Relaxed structures from a DFT study of these cases:
- an inhibitor layer of acetic acid (bound by AcOH + OH* → C2H3O2* + H2O) on Cu2O(100) with 5.6 bridging OH per nm² (a model of copper's native oxide)
- a full inhibitor layer of acetic acid (bound by AcOH + OH* → C2H3O2* + H2O) on Cu2O(100) with 5.6 bridging OH per nm² (a model of copper's native oxide)

They can include metastable forms and reference structures, such as a clean host or a free molecule. Learned potentials proposed many of the starting structures, and made any amorphous part.

A slab (C16Cu64H32O48), relaxed in r2SCAN+rVV10 with the first 56 atoms held:
160
Lattice="11.9648 0 0 0 11.9648 0 0 0 27.5" pbc="T T F"
H 2.984 0.804 6.008
H 8.967 0.816 6.012
H 5.975 3.802 6.002
H 11.955 3.81 6.005
H 2.991 6.791 6.003
H 8.97 6.787 6
H 5.982 9.79 6.003
H 11.963 9.783 6.015
O 5.976 2.989 6.521
O 11.957 2.994 6.521
O 2.989 5.976 6.522
O 8.971 5.975 6.521
O 5.98 8.975 6.521
O 11.962 8.967 6.53
O 2.984 11.954 6.526
O 8.966 11.963 6.525
Cu 1.565 0.014 7.71
Cu 4.402 0.014 7.711
Cu 7.549 0.019 7.711
Cu 10.384 0.017 7.71
Cu 1.411 3.013 7.706
Cu 4.558 3.011 7.706
Cu 7.394 3.013 7.707
Cu 10.54 3.014 7.707
Cu 1.57 6.001 7.706
Cu 4.406 5.999 7.708
Cu 7.552 5.999 7.706
Cu 10.388 6.001 7.708
Cu 1.416 8.988 7.714
Cu 4.563 8.997 7.706
Cu 7.397 8.995 7.708
Cu 10.542 8.988 7.713
O 5.975 0.001 8.656
O 2.984 2.989 8.651
O 8.967 2.991 8.653
O 5.98 5.982 8.652
O 11.962 5.983 8.652
O 2.992 8.972 8.655
O 8.968 8.971 8.656
O 11.957 11.963 8.655
Cu 2.983 1.487 9.713
Cu 5.978 1.505 9.71
Cu 8.969 1.488 9.714
Cu 11.959 1.503 9.708
Cu 2.985 4.491 9.708
Cu 5.98 4.481 9.716
Cu 8.97 4.493 9.71
Cu 11.96 4.482 9.714
Cu 2.989 7.469 9.715
Cu 5.978 7.486 9.708
Cu 8.969 7.469 9.718
Cu 11.961 7.485 9.71
Cu 2.986 10.476 9.71
Cu 5.977 10.463 9.717
Cu 8.969 10.476 9.71
Cu 11.958 10.46 9.715
O 3 0 10.791
O 0.051 2.994 10.793
O 5.951 2.993 10.789
O 2.956 5.969 10.778
O 9.003 5.968 10.783
O 5.948 8.974 10.805
O 11.919 8.973 10.802
O 8.973 11.962 10.786
Cu 7.462 2.859 11.82
Cu 10.507 2.892 11.833
Cu 7.489 6.026 11.815
Cu 4.45 6.054 11.83
Cu 7.458 8.921 11.85
Cu 1.517 0.017 11.868
Cu 10.436 0.001 11.9
Cu 1.515 2.904 11.899
Cu 4.476 2.907 11.876
Cu 1.491 5.999 11.871
Cu 10.481 5.951 11.873
Cu 10.406 8.948 11.86
Cu 1.457 8.971 11.861
Cu 4.442 8.977 11.866
Cu 4.453 11.881 11.917
Cu 7.511 11.854 11.894
O 8.982 2.631 12.819
O 5.973 6.176 12.831
O 0.012 0.092 12.913
O 0.011 6.037 12.942
O 8.921 8.904 12.932
O 2.945 9.018 12.914
O 5.994 11.821 12.927
O 3.004 2.729 12.961
Cu 2.933 10.833 13.636
Cu 9.061 10.754 13.59
Cu 8.994 4.277 13.651
Cu 5.927 4.545 13.673
Cu 6.004 1.451 13.838
Cu 2.977 4.347 13.832
Cu 3.01 7.435 13.813
Cu 11.894 4.472 13.874
Cu 8.895 7.341 13.869
Cu 11.741 7.57 13.91
Cu 11.621 10.568 13.915
Cu 11.89 1.552 13.998
Cu 8.979 1.305 14.127
Cu 5.963 7.508 14.11
Cu 3.043 1.383 14.24
Cu 5.43 10.77 14.316
O 5.962 3.038 14.784
O 8.909 5.749 14.82
O 2.947 5.886 14.863
O 11.465 9.054 14.976
O 11.845 3.047 15.063
O 8.213 10.573 15.35
O 2.023 10.773 15.361
O 6.031 8.147 15.823
O 8.876 0.677 15.871
O 2.966 0.734 15.986
O 4.996 10.135 15.982
C 5.843 3.347 16.086
C 8.663 5.307 16.061
C 2.903 6.081 16.186
C 8.447 11.485 16.182
C 2.408 11.582 16.244
O 8.622 4.111 16.269
C 11.379 9.207 16.304
C 11.648 3.332 16.362
O 5.635 4.497 16.411
H 2.739 3.939 16.475
C 5.468 9.066 16.473
H 11.273 7.072 16.626
O 2.965 7.211 16.63
H 5.415 1.343 16.708
O 11.559 4.486 16.722
H 8.621 7.355 16.755
O 11.111 10.289 16.784
H 10.922 1.386 16.876
H 7.073 1.915 16.992
C 6.018 2.199 17.024
C 2.731 4.869 17.047
C 8.425 6.344 17.11
H 0.801 7.852 17.121
C 11.678 7.972 17.093
H 0.651 1.692 17.271
C 11.617 2.137 17.258
H 7.375 6.269 17.399
H 1.779 4.962 17.57
C 8.159 11.223 17.63
C 2.186 11.218 17.679
H 3.54 4.85 17.776
H 2.543 10.199 17.837
H 7.079 11.299 17.78
H 8.469 10.211 17.884
H 1.111 11.214 17.874
H 5.75 2.5 18.033
H 9.044 6.106 17.975
C 5.345 8.869 17.955
H 4.551 8.137 18.118
H 11.304 8.076 18.109
H 11.337 2.437 18.264
H 2.69 11.912 18.347
H 8.661 11.946 18.268
H 6.272 8.456 18.351
H 5.092 9.8 18.458

A slab (C14Cu64H30O47), relaxed in r2SCAN+rVV10 with the first 56 atoms held:
155
Lattice="11.9648 0 0 0 11.9648 0 0 0 27.5" pbc="T T F"
H 2.984 0.804 6.008
H 8.967 0.816 6.012
H 5.975 3.802 6.002
H 11.955 3.81 6.005
H 2.991 6.791 6.003
H 8.97 6.787 6
H 5.982 9.79 6.003
H 11.963 9.783 6.015
O 5.976 2.989 6.521
O 11.957 2.994 6.521
O 2.989 5.976 6.522
O 8.971 5.975 6.521
O 5.98 8.975 6.521
O 11.962 8.967 6.53
O 2.984 11.954 6.526
O 8.966 11.963 6.525
Cu 1.565 0.014 7.71
Cu 4.402 0.014 7.711
Cu 7.549 0.019 7.711
Cu 10.384 0.017 7.71
Cu 1.411 3.013 7.706
Cu 4.558 3.011 7.706
Cu 7.394 3.013 7.707
Cu 10.54 3.014 7.707
Cu 1.57 6.001 7.706
Cu 4.406 5.999 7.708
Cu 7.552 5.999 7.706
Cu 10.388 6.001 7.708
Cu 1.416 8.988 7.714
Cu 4.563 8.997 7.706
Cu 7.397 8.995 7.708
Cu 10.542 8.988 7.713
O 5.975 0.001 8.656
O 2.984 2.989 8.651
O 8.967 2.991 8.653
O 5.98 5.982 8.652
O 11.962 5.983 8.652
O 2.992 8.972 8.655
O 8.968 8.971 8.656
O 11.957 11.963 8.655
Cu 2.983 1.487 9.713
Cu 5.978 1.505 9.71
Cu 8.969 1.488 9.714
Cu 11.959 1.503 9.708
Cu 2.985 4.491 9.708
Cu 5.98 4.481 9.716
Cu 8.97 4.493 9.71
Cu 11.96 4.482 9.714
Cu 2.989 7.469 9.715
Cu 5.978 7.486 9.708
Cu 8.969 7.469 9.718
Cu 11.961 7.485 9.71
Cu 2.986 10.476 9.71
Cu 5.977 10.463 9.717
Cu 8.969 10.476 9.71
Cu 11.958 10.46 9.715
O 0.07 2.994 10.786
O 5.952 2.993 10.785
O 2.959 5.971 10.776
O 8.999 5.972 10.786
O 5.945 8.973 10.809
O 11.925 8.973 10.804
O 3.007 11.961 10.79
O 8.966 11.961 10.788
Cu 7.474 2.906 11.811
Cu 10.531 2.926 11.824
Cu 4.455 5.969 11.828
Cu 7.491 5.953 11.832
Cu 1.525 2.874 11.897
Cu 4.487 2.879 11.886
Cu 1.495 5.978 11.87
Cu 10.48 5.95 11.871
Cu 7.44 8.909 11.872
Cu 1.465 8.953 11.864
Cu 4.454 8.963 11.891
Cu 10.408 8.954 11.856
Cu 4.458 11.931 11.925
Cu 7.515 11.919 11.911
Cu 1.522 11.953 11.866
Cu 10.42 11.963 11.912
O 9.005 2.726 12.807
O 5.966 5.995 12.847
O 5.998 0.009 12.936
O 0.011 0.069 12.903
O 0.012 6.004 12.938
O 8.921 8.912 12.93
O 2.948 8.97 12.928
O 3.008 2.664 12.957
Cu 9.023 10.748 13.615
Cu 2.962 10.806 13.618
Cu 8.983 4.335 13.698
Cu 3.021 4.304 13.781
Cu 5.991 4.414 13.788
Cu 8.964 7.333 13.847
Cu 3.001 7.389 13.824
Cu 6.076 1.571 13.912
Cu 11.932 4.445 13.883
Cu 11.78 7.552 13.892
Cu 11.612 10.541 13.894
Cu 9.073 1.333 14.044
Cu 11.95 1.533 13.989
Cu 6.081 7.416 14.02
Cu 3.054 1.334 14.249
Cu 5.47 10.797 14.234
O 3.026 5.828 14.844
O 8.989 5.782 14.887
O 6.04 3.035 15.012
O 11.495 9.031 14.964
O 11.941 3.02 15.072
O 2.101 10.676 15.376
O 8.257 10.695 15.411
H 6.839 3.19 15.549
O 6.26 8.129 15.698
O 9.037 0.784 15.82
O 5.087 10.04 15.858
O 2.997 0.668 15.98
C 8.563 5.498 16.12
C 3.249 5.887 16.166
C 2.481 11.499 16.249
C 8.548 11.636 16.194
C 11.56 9.182 16.297
C 11.716 3.275 16.373
O 8.118 4.396 16.387
C 5.665 9.029 16.353
H 4.258 4.029 16.452
H 2.507 3.929 16.591
H 11.738 7.054 16.623
O 11.515 4.411 16.744
O 3.342 6.957 16.729
H 8.769 7.571 16.683
C 3.373 4.55 16.832
O 11.223 10.224 16.818
H 11.164 1.272 16.882
H 1.234 7.996 16.873
C 0.149 7.998 17.023
C 8.745 6.58 17.136
H 0.871 1.706 17.238
C 11.806 2.072 17.257
H 9.697 6.386 17.636
C 2.309 11.133 17.691
C 8.264 11.467 17.655
C 5.636 8.878 17.844
H 2.717 10.134 17.847
H 7.187 11.58 17.804
H 3.45 4.677 17.909
H 7.95 6.517 17.875
H 1.24 11.084 17.912
H 8.553 10.467 17.97
H 4.95 8.063 18.082
H 11.903 8.071 18.088
H 8.784 0.255 18.242
H 6.628 8.603 18.202
H 11.528 2.337 18.274
H 5.3 9.794 18.324
H 2.798 11.853 18.342
